Relaxed structures from a DFT study of a free-standing (110) film of 8 cation layers cut from polar orthorhombic (Pca21) ZrO2; polar axis c, with 3 HF taken up on each face per 37 Å² cell

They can include metastable forms, forms that only their symmetry keeps from distorting, and reference structures, such as a clean host or a free molecule. Many lattices were held, and may come from another functional. Learned potentials proposed many of the starting structures, and made any amorphous part.

A film (6 F, 6 H, 32 O and 16 Zr atoms), relaxed in r2SCAN+rVV10:
60
Lattice="5.0847 0 0 0 7.3097 0 0 0 30.7" pbc="T T F"
H 0.2 2.005 6.99
F 0.801 0.246 7.278
H 4.043 2.922 7.325
O 5.033 2.91 7.257
F 2.502 3.132 7.408
H 4.443 5.339 7.876
O 5.014 5.28 8.653
F 3.18 0.722 8.781
Zr 1.301 3.542 8.944
O 2.404 5.374 9.102
Zr 1.279 7.076 9.123
O 0.633 1.71 9.642
O 3.083 3.173 10.084
Zr 3.769 5.197 10.617
Zr 3.874 1.458 10.739
O 0.012 6.846 10.816
O 0.487 4.077 10.914
O 2.569 7.122 10.997
O 0.004 1.714 12.401
O 3.029 4.683 12.422
Zr 1.28 0.019 12.646
O 2.549 1.911 12.57
Zr 1.243 3.571 12.749
O 0.51 5.539 13.256
O 3.068 7.034 13.778
Zr 3.794 1.699 14.276
Zr 3.797 5.238 14.394
O 5.071 3.38 14.474
O 0.532 0.602 14.605
O 2.528 3.55 14.646
O 3.075 1.165 16.094
O 5.07 5.527 16.053
O 2.529 5.697 16.223
Zr 1.255 3.838 16.305
Zr 1.253 0.067 16.422
O 0.526 2.043 16.919
O 3.055 3.538 17.44
Zr 3.786 5.505 17.948
Zr 3.823 1.747 18.052
O 0.008 7.166 18.128
O 2.548 0.052 18.298
O 0.489 4.395 18.276
O 0.027 1.956 19.702
O 3.033 4.998 19.785
O 2.556 2.231 19.881
Zr 1.333 0.31 19.959
Zr 1.229 3.881 20.081
O 0.543 5.905 20.614
O 3.178 0.057 21.056
Zr 3.823 2.002 21.574
O 4.948 3.703 21.596
Zr 3.847 5.536 21.755
F 0.641 1.046 21.916
O 2.474 3.798 22.046
H 1.902 3.739 22.822
F 5.05 5.946 23.29
F 3.352 1.521 23.42
H 1.506 6.157 23.375
O 2.497 6.168 23.443
H 2.749 7.073 23.71

A film (6 F, 6 H, 32 O and 16 Zr atoms), relaxed in r2SCAN+rVV10:
60
Lattice="5.0847 0 0 0 7.3097 0 0 0 30.8" pbc="T T F"
H 0.267 2.182 6.994
O 0.038 3.072 7.317
H 4.137 3.144 7.345
F 0.84 0.314 7.369
F 2.561 2.975 7.564
H 3.257 1.28 8.113
F 5.028 5.282 8.791
O 3.219 0.694 8.882
Zr 1.335 3.572 9.081
O 2.389 5.377 9.207
Zr 1.289 7.112 9.208
O 0.647 1.745 9.745
O 3.106 3.204 10.19
Zr 3.766 5.223 10.722
Zr 3.876 1.463 10.832
O 0.022 6.86 10.916
O 0.491 4.09 11.019
O 2.575 7.127 11.095
O 0.019 1.727 12.506
O 3.036 4.704 12.516
Zr 1.285 0.032 12.744
O 2.561 1.924 12.664
Zr 1.249 3.579 12.853
O 0.518 5.55 13.357
O 3.076 7.048 13.876
Zr 3.804 1.712 14.371
Zr 3.808 5.255 14.494
O 5.08 3.392 14.576
O 0.539 0.611 14.705
O 2.537 3.565 14.739
O 3.085 1.179 16.191
O 5.081 5.54 16.152
O 2.541 5.71 16.321
Zr 1.267 3.85 16.404
Zr 1.264 0.079 16.519
O 0.539 2.055 17.018
O 3.068 3.551 17.536
Zr 3.798 5.519 18.047
Zr 3.833 1.76 18.148
O 0.019 7.18 18.225
O 2.56 0.064 18.395
O 0.503 4.409 18.373
O 0.037 1.97 19.799
O 3.045 5.009 19.882
O 2.566 2.243 19.976
Zr 1.343 0.324 20.054
Zr 1.24 3.894 20.179
O 0.555 5.917 20.709
O 3.189 0.07 21.151
Zr 3.834 2.014 21.671
O 4.96 3.716 21.695
Zr 3.858 5.548 21.85
F 0.653 1.059 22.012
O 2.485 3.809 22.142
H 1.913 3.751 22.918
F 5.061 5.962 23.383
F 3.368 1.532 23.517
H 1.517 6.17 23.469
O 2.508 6.179 23.538
H 2.762 7.083 23.806
